Relaxed structures from a DFT study of the C54 TiSi2(001) / 3.4 C atoms per nm² / C54 TiSi2(001) junction

They can include metastable forms and reference structures, such as a clean host or a free molecule. Learned potentials proposed many of the starting structures, and made any amorphous part.

The stack (2 C, 60 Si and 30 Ti atoms), relaxed in r2SCAN under constraints:
92
Lattice="8.2279 0 0 -4.1139 7.1682 0 0 0 33" pbc="T T F"
Ti 2.057 1.195 6.5
Si 4.834 1.195 6.5
Si 7.508 1.195 6.5
Ti -2.057 3.584 6.5
Si 0.72 3.584 6.5
Si 3.394 3.584 6.5
Si -3.394 5.973 6.5
Si -0.72 5.973 6.5
Ti 2.057 5.973 6.5
Ti 0 0 8.63
Si 2.777 0 8.63
Si 5.451 0 8.63
Si -1.337 2.389 8.63
Si 1.337 2.389 8.63
Ti 4.114 2.389 8.63
Ti 0 4.779 8.63
Si 2.777 4.779 8.63
Si 5.451 4.779 8.63
Si 0.726 1.19 10.789
Si 3.38 1.208 10.766
Ti 6.167 1.188 10.774
Si -0.7 3.555 10.762
Ti 2.058 3.583 10.769
Si 4.817 3.612 10.761
Ti -2.051 5.979 10.774
Si 0.737 5.96 10.766
Si 3.39 5.976 10.789
Ti 4.115 0 12.848
Si 5.461 2.467 12.832
Si -1.345 4.701 12.832
Si 1.321 0.006 12.921
Ti -0.012 2.362 12.94
Si 2.794 2.395 12.903
Si 1.322 4.773 12.903
Ti 4.127 4.806 12.94
Si 2.795 7.162 12.921
Si 4.868 1.335 14.886
Si -0.748 5.831 14.886
Ti 2.091 1.199 15.092
Si 7.433 1.175 15.119
Ti -2.055 3.583 15.085
Si 0.748 3.554 15.057
Si 3.371 3.613 15.057
Si -3.315 5.992 15.119
Ti 2.027 5.968 15.093
C 3.796 0.64 16.312
C 0.321 6.528 16.313
Ti 0.002 -0.001 17.272
Si 1.245 2.45 17.259
Ti 4.113 2.442 17.263
Si 6.868 2.354 17.271
Ti 0.004 4.726 17.264
Si 2.873 4.717 17.259
Si -2.75 4.813 17.271
Si 2.463 0.323 17.572
Si 1.655 6.844 17.572
Ti 2.061 3.582 19.438
Si 0.694 1.207 19.457
Si 3.483 1.235 19.534
Ti 6.171 1.196 19.458
Si -0.755 3.571 19.453
Si 4.876 3.595 19.453
Si 0.638 5.93 19.534
Ti -2.05 5.969 19.458
Si 3.425 5.958 19.457
Si 1.331 0.002 21.585
Ti 0 2.391 21.59
Si 2.773 2.402 21.597
Si 5.434 2.392 21.595
Si -1.315 4.774 21.595
Si 1.346 4.763 21.597
Ti 4.12 4.775 21.59
Ti 0.003 7.167 21.624
Si 2.789 7.164 21.585
Ti 2.061 1.193 23.738
Si 4.838 1.193 23.738
Si 7.512 1.193 23.738
Ti -2.053 3.583 23.738
Si 0.724 3.583 23.738
Si 3.398 3.583 23.738
Si -3.39 5.972 23.738
Si -0.716 5.972 23.738
Ti 2.061 5.972 23.738
Si -1.333 2.388 25.868
Si 1.341 2.388 25.868
Ti 4.118 2.388 25.868
Ti 0.004 4.778 25.868
Si 2.781 4.778 25.868
Si 5.455 4.778 25.868
Ti -4.11 7.167 25.868
Si -1.333 7.167 25.868
Si 1.341 7.167 25.868

The stack (2 C, 60 Si and 30 Ti atoms), relaxed in r2SCAN under constraints:
92
Lattice="8.2279 0 0 -4.1139 7.1682 0 0 0 33" pbc="T T F"
Ti 2.057 1.195 6.5
Si 4.834 1.195 6.5
Si 7.508 1.195 6.5
Ti -2.057 3.584 6.5
Si 0.72 3.584 6.5
Si 3.394 3.584 6.5
Si -3.394 5.973 6.5
Si -0.72 5.973 6.5
Ti 2.057 5.973 6.5
Ti 0 0 8.63
Si 2.777 0 8.63
Si 5.451 0 8.63
Si -1.337 2.389 8.63
Si 1.337 2.389 8.63
Ti 4.114 2.389 8.63
Ti 0 4.779 8.63
Si 2.777 4.779 8.63
Si 5.451 4.779 8.63
Si 0.732 1.2 10.795
Si 3.392 1.199 10.786
Ti 6.185 1.175 10.751
Si -0.716 3.577 10.77
Ti 2.059 3.583 10.793
Si 4.834 3.578 10.758
Ti -2.067 5.989 10.765
Si 0.735 5.971 10.784
Si 3.382 5.971 10.78
Si 5.438 2.351 12.806
Si -1.292 4.822 12.828
Si 1.321 0.01 12.935
Ti -0.015 2.383 12.945
Si 2.791 2.37 12.941
Si 1.323 4.783 12.945
Ti 4.124 4.79 12.891
Si 2.777 7.143 12.923
Ti -0.019 7.163 12.933
Ti -1.983 3.607 14.852
Si 4.92 0.996 15.009
Si 3.209 3.652 14.993
Si 7.529 1.12 15.074
Ti 2.038 1.18 15.119
Ti 2.026 5.942 15.134
Si -3.392 6.006 15.084
Si -0.772 5.961 15.132
Si 0.713 3.561 15.151
C 4.613 2.659 15.711
C 5.513 3.222 16.728
Si 1.187 2.321 17.288
Ti -0.138 4.703 17.32
Si -1.442 7.09 17.307
Ti 3.987 7.108 17.305
Si 6.918 2.231 17.445
Si 2.599 4.762 17.366
Si 5.209 4.886 17.429
Si 1.177 7.045 17.355
Ti 3.882 2.275 17.588
Si 0.577 1.099 19.494
Ti 6.004 1.092 19.547
Si -0.891 3.512 19.498
Ti 1.915 3.499 19.494
Ti -2.195 5.888 19.506
Si 0.578 5.872 19.504
Si 3.237 5.907 19.516
Si 3.192 1.061 19.612
Si 4.69 3.531 19.633
Ti -0.16 2.3 21.646
Si 1.168 4.682 21.644
Si 2.616 2.305 21.669
Si 5.294 2.304 21.68
Si -1.492 4.684 21.653
Ti 3.943 4.708 21.688
Si -2.949 7.079 21.654
Ti -0.147 7.062 21.674
Si 2.632 7.08 21.659
Ti 1.9 1.104 23.808
Si 4.677 1.104 23.808
Si 7.351 1.104 23.808
Si 0.563 3.493 23.808
Si 3.237 3.493 23.808
Ti 6.014 3.493 23.808
Si -0.877 5.883 23.808
Ti 1.9 5.883 23.808
Si 4.677 5.883 23.808
Si 1.18 2.298 25.939
Ti 3.957 2.298 25.939
Si 6.734 2.298 25.939
Ti -0.157 4.688 25.939
Si 2.62 4.688 25.939
Si 5.294 4.688 25.939
Si -1.494 7.077 25.939
Si 1.18 7.077 25.939
Ti 3.957 7.077 25.939

The stack (2 C, 58 Si and 29 Ti atoms), relaxed in r2SCAN under constraints:
89
Lattice="8.2279 0 0 -4.1139 7.1682 0 0 0 33" pbc="T T F"
Ti 2.057 1.195 6.5
Si 4.834 1.195 6.5
Si 7.508 1.195 6.5
Ti -2.057 3.584 6.5
Si 0.72 3.584 6.5
Si 3.394 3.584 6.5
Si -3.394 5.973 6.5
Si -0.72 5.973 6.5
Ti 2.057 5.973 6.5
Ti 0 0 8.63
Si 2.777 0 8.63
Si 5.451 0 8.63
Si -1.337 2.389 8.63
Si 1.337 2.389 8.63
Ti 4.114 2.389 8.63
Ti 0 4.779 8.63
Si 2.777 4.779 8.63
Si 5.451 4.779 8.63
Si 0.741 1.184 10.772
Si 3.395 1.187 10.782
Ti 6.177 1.191 10.782
Si -0.729 3.59 10.777
Ti 2.061 3.581 10.761
Si 4.852 3.572 10.778
Ti -2.055 5.971 10.782
Si 0.727 5.975 10.781
Si 3.382 5.978 10.772
Ti -0.014 2.359 12.884
Si 2.755 2.392 12.883
Si 5.465 2.377 12.922
Si -1.341 4.783 12.923
Si 1.369 4.77 12.882
Ti 4.138 4.803 12.884
Si -2.779 7.167 12.935
Ti 0.006 7.164 12.939
Si 2.79 7.162 12.934
Si 3.58 3.542 14.882
Si 0.548 3.618 14.882
Si 7.571 1.087 15.139
Si 4.88 1.172 15.075
Ti 2.063 1.265 15.052
Ti -2.05 3.579 15.105
Ti 2.062 5.895 15.052
Si -0.753 5.986 15.075
Si -3.445 6.071 15.141
C 2.064 3.579 16.044
Si 6.873 2.339 17.219
Ti 3.979 2.422 17.194
Ti 0.147 4.734 17.194
Si -2.745 4.816 17.219
Si -1.293 7.157 17.206
Si 1.304 7.166 17.207
C 2.065 3.579 17.417
Si 3.309 1.174 19.344
Si -0.705 3.541 19.328
Si 4.835 3.611 19.328
Si 0.823 5.979 19.344
Si 0.708 1.091 19.41
Ti 6.177 1.185 19.37
Ti 2.065 3.577 19.357
Ti -2.047 5.967 19.37
Si 3.423 6.061 19.411
Si 1.331 0.007 21.515
Ti 0.006 2.381 21.508
Si 2.788 2.367 21.516
Si 5.451 2.379 21.487
Si -1.322 4.772 21.487
Si 1.339 4.784 21.516
Ti 4.121 4.769 21.508
Si 2.796 7.143 21.515
Ti 0.007 7.159 21.467
Ti 2.064 1.185 23.656
Si 4.841 1.185 23.656
Si 7.515 1.185 23.656
Ti -2.05 3.574 23.656
Si 0.727 3.574 23.656
Si 3.401 3.574 23.656
Si -3.387 5.964 23.656
Si -0.713 5.964 23.656
Ti 2.064 5.964 23.656
Si -1.33 2.38 25.786
Si 1.344 2.38 25.786
Ti 4.121 2.38 25.786
Ti 0.007 4.769 25.786
Si 2.784 4.769 25.786
Si 5.458 4.769 25.786
Ti -4.107 7.158 25.786
Si -1.33 7.158 25.786
Si 1.344 7.158 25.786

One of the parted halves (1 C, 30 Si and 15 Ti atoms), relaxed in r2SCAN with the first 18 atoms held:
46
Lattice="8.2279 0 0 -4.1139 7.1682 0 0 0 33" pbc="T T F"
Ti 2.057 1.195 6.5
Si 4.834 1.195 6.5
Si 7.508 1.195 6.5
Ti -2.057 3.584 6.5
Si 0.72 3.584 6.5
Si 3.394 3.584 6.5
Si -3.394 5.973 6.5
Si -0.72 5.973 6.5
Ti 2.057 5.973 6.5
Ti 0 0 8.63
Si 2.777 0 8.63
Si 5.451 0 8.63
Si -1.337 2.389 8.63
Si 1.337 2.389 8.63
Ti 4.114 2.389 8.63
Ti 0 4.779 8.63
Si 2.777 4.779 8.63
Si 5.451 4.779 8.63
Si 0.717 1.198 10.754
Si 3.398 1.19 10.756
Ti 6.171 1.194 10.776
Si -0.754 3.6 10.772
Ti 2.048 3.586 10.761
Si 4.837 3.603 10.804
Ti -2.05 5.971 10.761
Si 0.753 5.958 10.775
Si 3.388 5.954 10.804
Si 1.342 0.008 12.86
Si 6.903 0.019 12.935
Ti -0.012 2.395 12.887
Si 2.765 2.38 12.86
Si 5.435 2.369 12.932
Si 1.329 4.749 12.937
Si -1.332 4.805 12.934
Ti 0.009 7.16 12.892
Ti 4.113 4.778 13.004
Ti 2.053 1.193 14.985
Ti 6.05 3.644 15.024
Ti 2.177 5.909 15.028
Si 4.852 1.136 15.069
Si 7.496 1.257 15.07
Si 3.233 3.306 15.084
Si 0.639 3.555 15.075
Si -0.641 5.982 15.074
Si -3.21 6.232 15.084
C 4.105 4.782 15.489

One of the parted halves (1 C, 30 Si and 15 Ti atoms), relaxed in r2SCAN with the first 18 atoms held:
46
Lattice="8.2279 0 0 -4.1139 7.1682 0 0 0 33" pbc="T T F"
Si 1.235 0.198 23.842
Ti 4.012 0.198 23.842
Si 6.789 0.198 23.842
Ti -0.102 2.587 23.842
Si 2.675 2.587 23.842
Si 5.349 2.587 23.842
Si -1.439 4.976 23.842
Si 1.235 4.976 23.842
Ti 4.012 4.976 23.842
Si 0.618 1.392 25.972
Si 3.292 1.392 25.972
Ti 6.069 1.392 25.972
Si -0.822 3.782 25.972
Ti 1.955 3.782 25.972
Si 4.732 3.782 25.972
Ti -2.159 6.171 25.972
Si 0.618 6.171 25.972
Si 3.292 6.171 25.972
C -0.185 5.03 17.02
Si 0.951 6.348 17.35
Si 0.773 1.389 17.412
Si 3.345 1.55 17.367
Si -0.787 3.402 17.366
Si 4.639 3.701 17.386
Ti -2.046 6.115 17.435
Si 3.4 6.051 17.421
Ti 6.022 1.42 17.482
Ti 1.864 3.842 17.489
Ti -0.088 0.198 19.544
Si 2.693 0.231 19.521
Si 5.345 4.944 19.518
Ti -0.102 4.985 19.464
Si 5.345 0.199 19.597
Si -1.46 2.583 19.6
Si 1.221 2.577 19.568
Ti 4.007 2.596 19.617
Si 2.677 4.999 19.576
Ti 1.962 1.388 21.698
Si 4.737 1.386 21.723
Si 7.412 1.385 21.7
Ti -2.17 3.784 21.709
Si 0.612 3.81 21.676
Si 3.265 3.796 21.718
Si -3.464 6.16 21.678
Si -0.838 6.159 21.663
Ti 1.959 6.174 21.713

One of the parted halves (2 C, 30 Si and 15 Ti atoms), relaxed in r2SCAN with the first 18 atoms held:
47
Lattice="8.2279 0 0 -4.1139 7.1682 0 0 0 33" pbc="T T F"
Si 1.235 0.198 23.842
Ti 4.012 0.198 23.842
Si 6.789 0.198 23.842
Ti -0.102 2.587 23.842
Si 2.675 2.587 23.842
Si 5.349 2.587 23.842
Si -1.439 4.976 23.842
Si 1.235 4.976 23.842
Ti 4.012 4.976 23.842
Si 0.618 1.392 25.972
Si 3.292 1.392 25.972
Ti 6.069 1.392 25.972
Si -0.822 3.782 25.972
Ti 1.955 3.782 25.972
Si 4.732 3.782 25.972
Ti -2.159 6.171 25.972
Si 0.618 6.171 25.972
Si 3.292 6.171 25.972
C -0.008 0.148 17.024
C -0.196 5.029 17.023
Si 0.883 1.623 17.348
Si 3.382 1.478 17.362
Si -1.078 3.55 17.351
Si 4.647 3.695 17.361
Si 3.232 5.843 17.394
Si 0.688 6.496 17.395
Ti 6.283 1.27 17.469
Ti 1.741 3.907 17.47
Ti -2.156 6.171 17.494
Ti -0.059 0.181 19.472
Si 2.711 0.249 19.532
Si 5.314 4.925 19.531
Ti -0.143 4.993 19.473
Si 5.377 0.2 19.604
Si -1.442 2.576 19.586
Si 1.239 2.597 19.586
Ti 4.013 2.588 19.602
Si 2.649 4.975 19.604
Ti 1.966 1.396 21.705
Si 4.749 1.378 21.714
Si 7.429 1.358 21.681
Ti -2.168 3.778 21.705
Si 0.597 3.816 21.681
Si 3.276 3.796 21.714
Si -3.472 6.175 21.668
Si -0.845 6.167 21.668
Ti 1.956 6.172 21.725

One of the parted halves (2 C, 29 Si and 15 Ti atoms), relaxed in r2SCAN with the first 18 atoms held:
46
Lattice="8.2279 0 0 -4.1139 7.1682 0 0 0 33" pbc="T T F"
Ti 2.057 1.195 6.5
Si 4.834 1.195 6.5
Si 7.508 1.195 6.5
Ti -2.057 3.584 6.5
Si 0.72 3.584 6.5
Si 3.394 3.584 6.5
Si -3.394 5.973 6.5
Si -0.72 5.973 6.5
Ti 2.057 5.973 6.5
Ti 0 0 8.63
Si 2.777 0 8.63
Si 5.451 0 8.63
Si -1.337 2.389 8.63
Si 1.337 2.389 8.63
Ti 4.114 2.389 8.63
Ti 0 4.779 8.63
Si 2.777 4.779 8.63
Si 5.451 4.779 8.63
Ti 2.064 3.579 10.75
Si 0.706 1.214 10.786
Si 3.379 1.195 10.774
Ti 6.154 1.193 10.774
Si -0.744 3.584 10.789
Si 4.856 3.588 10.795
Ti -2.052 5.984 10.758
Si 0.723 5.965 10.787
Si 3.409 5.952 10.782
Ti 4.131 0.019 12.902
Si 2.72 2.344 12.882
Si 5.44 2.386 12.942
Si 1.375 4.761 12.88
Si -1.304 4.867 12.901
Si 2.774 7.147 12.901
Si -2.797 7.155 12.89
Ti -0.045 2.391 12.974
Ti 4.135 4.761 12.96
Ti -2.006 3.668 14.933
Ti 1.692 1.344 15.01
Ti 2.378 5.753 15.012
Si -0.661 6.037 15.038
Si 6.817 1.096 15.128
Si 3.722 2.882 15.061
Si 0.662 3.938 15.099
Si -3.082 6.106 15.147
C -0.141 2.372 15.329
C 4.148 4.637 15.29

One of the parted halves (1 C, 30 Si and 15 Ti atoms), relaxed in r2SCAN with the first 18 atoms held:
46
Lattice="8.2279 0 0 -4.1139 7.1682 0 0 0 33" pbc="T T F"
Ti 2.057 1.195 6.5
Si 4.834 1.195 6.5
Si 7.508 1.195 6.5
Ti -2.057 3.584 6.5
Si 0.72 3.584 6.5
Si 3.394 3.584 6.5
Si -3.394 5.973 6.5
Si -0.72 5.973 6.5
Ti 2.057 5.973 6.5
Ti 0 0 8.63
Si 2.777 0 8.63
Si 5.451 0 8.63
Si -1.337 2.389 8.63
Si 1.337 2.389 8.63
Ti 4.114 2.389 8.63
Ti 0 4.779 8.63
Si 2.777 4.779 8.63
Si 5.451 4.779 8.63
Si 3.389 5.98 10.749
Si 0.736 1.207 10.809
Si 3.363 1.206 10.794
Ti 6.167 1.193 10.759
Si -0.714 3.557 10.797
Ti 2.069 3.582 10.763
Si 4.861 3.569 10.755
Ti -2.064 5.978 10.774
Si 0.714 5.981 10.773
Ti 4.101 0.001 12.929
Si 6.895 -0.001 12.875
Si 5.45 2.368 12.897
Si -1.323 4.79 12.904
Si 1.358 4.784 12.872
Ti 4.12 4.771 12.855
Ti 0.001 2.382 13.008
Si 2.782 2.422 12.954
Si -2.795 7.135 12.951
Ti 1.945 1.252 15.038
Ti -1.965 3.525 14.984
Ti 2.105 5.948 14.992
Si 7.177 1.019 15.122
Si 4.726 1.314 15.053
Si 3.488 3.666 15.087
Si 0.688 3.964 15.105
Si 4.782 5.818 15.104
Si -0.873 5.977 15.061
C 0.084 2.337 15.455

One of the parted halves (1 C, 30 Si and 15 Ti atoms), relaxed in r2SCAN with the first 18 atoms held:
46
Lattice="8.2279 0 0 -4.1139 7.1682 0 0 0 33" pbc="T T F"
Si 1.235 0.198 23.842
Ti 4.012 0.198 23.842
Si 6.789 0.198 23.842
Ti -0.102 2.587 23.842
Si 2.675 2.587 23.842
Si 5.349 2.587 23.842
Si -1.439 4.976 23.842
Si 1.235 4.976 23.842
Ti 4.012 4.976 23.842
Si 0.618 1.392 25.972
Si 3.292 1.392 25.972
Ti 6.069 1.392 25.972
Si -0.822 3.782 25.972
Ti 1.955 3.782 25.972
Si 4.732 3.782 25.972
Ti -2.159 6.171 25.972
Si 0.618 6.171 25.972
Si 3.292 6.171 25.972
C -0.109 0.2 16.98
Ti 6.188 1.329 17.444
Si 3.372 1.408 17.397
Si 0.797 1.655 17.388
Si 4.749 3.719 17.4
Si -0.834 3.851 17.398
Si 3.125 5.898 17.39
Si 0.535 6.144 17.394
Ti -2.28 6.232 17.446
Ti 1.953 3.781 17.487
Ti -0.103 0.198 19.468
Si 2.681 0.225 19.537
Si 5.341 0.168 19.535
Si -1.423 2.607 19.536
Si 5.332 4.956 19.539
Si 1.241 2.596 19.612
Ti 4.023 2.579 19.581
Ti -0.114 4.983 19.584
Si 2.666 4.966 19.613
Ti 1.963 1.39 21.711
Si 4.765 1.377 21.698
Si 7.4 1.374 21.668
Ti -2.159 3.781 21.695
Si 0.614 3.786 21.717
Si 3.296 3.776 21.717
Si -3.491 6.19 21.669
Si -0.855 6.187 21.7
Ti 1.947 6.173 21.711

One of the parted halves (2 C, 30 Si and 15 Ti atoms), relaxed in r2SCAN with the first 18 atoms held:
47
Lattice="8.2279 0 0 -4.1139 7.1682 0 0 0 33" pbc="T T F"
Si 1.235 0.198 23.842
Ti 4.012 0.198 23.842
Si 6.789 0.198 23.842
Ti -0.102 2.587 23.842
Si 2.675 2.587 23.842
Si 5.349 2.587 23.842
Si -1.439 4.976 23.842
Si 1.235 4.976 23.842
Ti 4.012 4.976 23.842
Si 0.618 1.392 25.972
Si 3.292 1.392 25.972
Ti 6.069 1.392 25.972
Si -0.822 3.782 25.972
Ti 1.955 3.782 25.972
Si 4.732 3.782 25.972
Ti -2.159 6.171 25.972
Si 0.618 6.171 25.972
Si 3.292 6.171 25.972
C 8.035 0.248 17.023
C 4.11 2.536 17.025
Si 4.998 4.013 17.346
Si 3.03 5.942 17.349
Si 3.23 1.066 17.393
Si 0.687 1.719 17.392
Si -0.731 3.866 17.363
Si 0.533 6.086 17.361
Ti 6.071 1.394 17.495
Ti 2.174 3.657 17.469
Ti -2.371 6.296 17.47
Si 5.316 0.146 19.532
Ti 8.086 0.215 19.472
Si -1.401 2.639 19.533
Ti 4.057 2.57 19.473
Si 2.651 0.198 19.604
Si 1.264 2.589 19.603
Ti -0.1 4.977 19.601
Si 2.674 4.966 19.586
Si 5.354 4.986 19.585
Ti 1.956 1.392 21.725
Si 4.756 1.396 21.669
Si 7.384 1.388 21.669
Si 3.315 3.747 21.681
Ti -2.148 3.786 21.705
Si 0.635 3.767 21.714
Si -3.517 6.205 21.681
Si -0.837 6.185 21.713
Ti 1.946 6.167 21.705

One of the parted halves (2 C, 29 Si and 15 Ti atoms), relaxed in r2SCAN with the first 18 atoms held:
46
Lattice="8.2279 0 0 -4.1139 7.1682 0 0 0 33" pbc="T T F"
Ti 2.057 1.195 6.5
Si 4.834 1.195 6.5
Si 7.508 1.195 6.5
Ti -2.057 3.584 6.5
Si 0.72 3.584 6.5
Si 3.394 3.584 6.5
Si -3.394 5.973 6.5
Si -0.72 5.973 6.5
Ti 2.057 5.973 6.5
Ti 0 0 8.63
Si 2.777 0 8.63
Si 5.451 0 8.63
Si -1.337 2.389 8.63
Si 1.337 2.389 8.63
Ti 4.114 2.389 8.63
Ti 0 4.779 8.63
Si 2.777 4.779 8.63
Si 5.451 4.779 8.63
Si 0.704 1.214 10.786
Si 3.377 1.195 10.774
Ti 6.152 1.193 10.773
Si -0.746 3.584 10.789
Ti 2.062 3.579 10.75
Si 4.854 3.589 10.795
Ti -2.054 5.983 10.757
Si 0.721 5.965 10.787
Si 3.408 5.953 10.782
Ti 4.125 0.017 12.901
Si 2.716 2.342 12.882
Si 5.436 2.384 12.941
Si 1.371 4.759 12.881
Si -1.31 4.866 12.901
Si 2.769 7.146 12.901
Si -2.803 7.153 12.889
Ti -0.05 2.389 12.975
Ti 4.13 4.759 12.96
Ti -2.012 3.665 14.932
Ti 1.686 1.341 15.009
Ti 2.374 5.75 15.013
Si -0.667 6.035 15.038
Si 6.811 1.094 15.13
Si 3.714 2.88 15.064
Si 0.655 3.937 15.101
Si -3.087 6.103 15.145
C -0.146 2.37 15.328
C 4.143 4.634 15.29

One of the parted halves (31 Si and 15 Ti atoms), relaxed in r2SCAN with the first 18 atoms held:
46
Lattice="8.2279 0 0 -4.1139 7.1682 0 0 0 33" pbc="T T F"
Si 1.235 0.198 23.842
Ti 4.012 0.198 23.842
Si 6.789 0.198 23.842
Ti -0.102 2.587 23.842
Si 2.675 2.587 23.842
Si 5.349 2.587 23.842
Si -1.439 4.976 23.842
Si 1.235 4.976 23.842
Ti 4.012 4.976 23.842
Si 0.618 1.392 25.972
Si 3.292 1.392 25.972
Ti 6.069 1.392 25.972
Si -0.822 3.782 25.972
Ti 1.955 3.782 25.972
Si 4.732 3.782 25.972
Ti -2.159 6.171 25.972
Si 0.618 6.171 25.972
Si 3.292 6.171 25.972
Si -0.102 2.587 15.719
Si 0.759 1.335 17.433
Ti 6.143 1.383 17.398
Si -0.963 3.839 17.433
Ti 1.881 3.791 17.398
Si 3.294 1.223 17.469
Si 4.73 3.951 17.469
Si 3.246 6.061 17.458
Ti -2.159 6.171 17.504
Si 0.663 6.28 17.458
Si -1.434 2.597 19.546
Si 1.229 2.577 19.546
Ti 4.012 2.587 19.534
Ti -0.108 0.196 19.555
Si 2.681 0.197 19.61
Si 5.373 0.217 19.568
Ti -0.097 4.978 19.555
Si 2.65 4.957 19.568
Si 5.342 4.977 19.61
Ti 1.949 1.4 21.705
Si 4.735 1.398 21.696
Si 7.392 1.397 21.693
Ti -2.153 3.775 21.705
Si 0.632 3.777 21.693
Si 3.289 3.777 21.696
Si -3.494 6.18 21.707
Si -0.824 6.162 21.707
Ti 1.955 6.171 21.703
